Relaxed crystal structures

BiTa3O9 (Pnma), relaxed in r2SCAN+rVV10:
{"group": "Pnma", "cell": {"a": 6.528, "b": 7.655, "c": 12.504}, "sites": [["Bi", "4c", 0.4501, 0.25, 0.0403], ["Ta", "4a", 0, 0, 0], ["Ta", "8d", 0.7163, -0.003, 0.2147], ["O", "8d", 0.7141, 0.0303, 0.043], ["O", "8d", 0.0242, 0.9635, 0.1572], ["O", "8d", 0.4073, 0.0309, 0.1661], ["O", "4c", 0.0683, 0.25, 0.0235], ["O", "4c", 0.7049, 0.25, 0.2017], ["O", "4c", 0.3131, 0.25, 0.8148]]}

NdTa3O9 (P21/m), relaxed in r2SCAN+rVV10:
{"group": "P2_1/m", "cell": {"a": 5.386, "b": 7.522, "c": 8.181, "beta": 92.41}, "sites": [["Nd", "2e", 0.033, 0.25, 0.4348], ["Ta", "2a", 0, 0, 0], ["Ta", "4f", 0.4739, 0.0075, 0.6999], ["O", "2e", 0.0905, 0.25, 0.9838], ["O", "2e", 0.35, 0.25, 0.6607], ["O", "2e", 0.44, 0.25, 0.3099], ["O", "4f", 0.152, 0.5566, 0.7859], ["O", "4f", 0.2664, 0.5384, 0.4663], ["O", "4f", 0.3196, 0.5521, 0.1198]]}

NdTa3O9 (P21/m), relaxed in r2SCAN+rVV10:
{"group": "P2_1/m", "cell": {"a": 6.507, "b": 7.66, "c": 6.249, "beta": 94.13}, "sites": [["Nd", "2e", 0.4501, 0.25, 0.0363], ["Ta", "2a", 0, 0, 0], ["Ta", "4f", 0.7362, 1.0002, 0.4301], ["O", "4f", 0.7173, 0.0317, 0.0801], ["O", "4f", 0.0429, 0.9803, 0.3189], ["O", "4f", 0.428, 0.0423, 0.3265], ["O", "2e", 0.0675, 0.25, 0.0311], ["O", "2e", 0.748, 0.25, 0.4154], ["O", "2e", 0.2943, 0.25, 0.6545]]}

Ta2O3(TeO3)2 (P21/c), relaxed in r2SCAN+rVV10:
{"group": "P2_1/c", "cell": {"a": 7.081, "b": 7.482, "c": 14.642, "beta": 103.05}, "sites": [["Ta", "4e", 0.0552, 0.203, 0.9338], ["Ta", "4e", 0.3702, 0.0038, 0.6002], ["Te", "4e", 0.1244, 0.6461, 0.8172], ["Te", "4e", 0.4656, 0.0624, 0.8363], ["O", "2a", 0, 0, 0], ["O", "2d", 0.5, 0, 0.5], ["O", "4e", 0.0898, 0.5934, 0.6896], ["O", "4e", 0.114, 0.0894, 0.3573], ["O", "4e", 0.181, 0.6755, 0.052], ["O", "4e", 0.2044, 0.1964, 0.5482], ["O", "4e", 0.2767, 0.041, 0.7228], ["O", "4e", 0.2909, 0.0652, 0.9149], ["O", "4e", 0.3973, 0.6657, 0.8337], ["O", "4e", 0.4718, 0.1897, 0.3253]]}
